Relaxed structures: R-3 CrGeTe3(0001) on Fd-3m Ge(111)

1 cell of CrGeTe3(0001) on 3 of Ge(111), with [11-20] along [1-21]; the film is strained by +0.8% and +0.8% in the plane and −0.9% along its normal. The learned potential PET-MAD placed the film on the substrate, for up to three pairs of terminations. DFT then relaxed up to 6 Å on each side of the interface, with the rest of the substrate held and the rest of the film rigid, and the same atoms of each slab alone.

The interface (8 Cr, 50 Ge, 3 H and 24 Te atoms), relaxed in r2SCAN+rVV10:
85
Lattice="0 6.9296 0 -6.0012 -3.4648 0 0 0 64" pbc="T T F"
H -5.991 1.156 7.658
H -1.99 1.156 7.658
H -3.99 4.621 7.658
Ge -5.992 1.157 9.2
Ge -1.992 1.157 9.2
Ge -3.992 4.622 9.2
Ge -5.993 -1.153 9.979
Ge -3.993 2.312 9.979
Ge -1.992 5.776 9.979
Ge -5.994 -1.154 12.424
Ge -3.993 2.311 12.424
Ge -1.993 5.775 12.424
Ge -3.994 0.001 13.246
Ge -5.994 3.465 13.246
Ge -1.993 3.465 13.246
Ge -4.001 0 15.695
Ge 0 0 15.695
Ge -2 3.465 15.695
Ge -4.001 -2.31 16.512
Ge -2 1.155 16.512
Ge 0 4.62 16.512
Ge -4.001 -2.31 18.962
Ge -2 1.155 18.962
Ge 0 4.62 18.962
Ge -2 -1.155 19.779
Ge -4.001 2.31 19.779
Ge 0 2.31 19.779
Ge -2 -1.155 22.228
Ge -4.001 2.31 22.228
Ge 0 2.31 22.228
Ge -4.001 0 23.045
Ge 0 0 23.045
Ge -2 3.465 23.045
Ge -4.001 -0.001 25.509
Ge -0.009 0 25.51
Ge -2.004 3.458 25.509
Ge -4.004 4.614 26.323
Ge -0.002 4.618 26.323
Ge -2.006 1.153 26.357
Ge -5.994 1.164 28.785
Ge -2.02 1.163 28.844
Ge -4.004 4.606 28.785
Ge -5.985 -1.146 29.593
Ge -2.002 5.753 29.6
Ge -4.026 2.323 29.66
Te -4.217 -0.114 32.268
Te -5.817 3.359 32.256
Te -2.028 3.7 32.267
Ge -2.017 1.158 32.854
Cr -4.017 -2.307 34.002
Cr -0.017 4.622 33.982
Ge -2.021 1.16 35.234
Te -5.807 -1.018 35.71
Te -4.246 2.431 35.709
Te -2.002 5.528 35.71
Te -3.795 -0.102 39.164
Te -0.038 0.25 39.164
Te -2.221 3.327 39.164
Ge -0.018 4.623 39.694
Cr -4.019 -2.306 40.853
Cr -2.018 1.158 40.896
Ge -0.018 4.623 42.056
Te -5.998 -1.398 42.586
Te -2.242 -1.046 42.586
Te -3.815 2.454 42.586
Te -4.039 0.25 46.034
Te -1.795 3.363 46.034
Te -0.221 6.792 46.034
Ge -4.019 -2.306 46.564
Cr -2.018 1.158 47.724
Cr -0.018 4.623 47.767
Ge -4.019 -2.306 48.926
Te -1.815 -1.011 49.456
Te -3.998 2.067 49.456
Te -0.241 2.419 49.456
Te -4.222 -0.137 52.905
Te -5.795 3.363 52.905
Te -2.039 3.715 52.905
Ge -2.018 1.158 53.435
Cr -4.019 -2.306 54.638
Cr -0.018 4.623 54.594
Ge -2.018 1.158 55.797
Te -5.816 -1.011 56.327
Te -4.242 2.419 56.327
Te -1.998 5.532 56.327

The strained slab of R-3 CrGeTe3(0001) alone (8 Cr, 8 Ge and 24 Te atoms), relaxed in r2SCAN+rVV10:
40
Lattice="0 6.9296 0 -6.0012 -3.4648 0 0 0 38.4" pbc="T T F"
Te -4.216 -0.125 7.18
Te -5.807 3.359 7.183
Te -2.028 3.707 7.181
Ge -2.017 1.159 7.708
Cr -4.017 -2.306 8.905
Cr -0.015 4.621 8.88
Ge -2.017 1.159 10.086
Te -5.819 -1.021 10.604
Te -4.23 2.419 10.603
Te -2 5.541 10.602
Te -3.793 -0.102 14.054
Te -0.036 0.249 14.054
Te -2.219 3.327 14.054
Ge -0.016 4.623 14.584
Cr -4.017 -2.307 15.743
Cr -2.016 1.158 15.786
Ge -0.016 4.623 16.946
Te -5.996 -1.398 17.476
Te -2.24 -1.046 17.476
Te -3.813 2.454 17.476
Te -4.037 0.249 20.924
Te -1.793 3.362 20.924
Te -0.219 6.792 20.924
Ge -4.017 -2.307 21.454
Cr -2.016 1.158 22.614
Cr -0.016 4.623 22.657
Ge -4.017 -2.307 23.816
Te -1.813 -1.011 24.346
Te -3.996 2.067 24.346
Te -0.239 2.418 24.346
Te -4.22 -0.138 27.795
Te -5.793 3.362 27.795
Te -2.037 3.714 27.795
Ge -2.016 1.158 28.325
Cr -4.017 -2.307 29.528
Cr -0.016 4.623 29.484
Ge -2.016 1.158 30.687
Te -5.814 -1.011 31.217
Te -4.24 2.418 31.217
Te -1.996 5.531 31.217
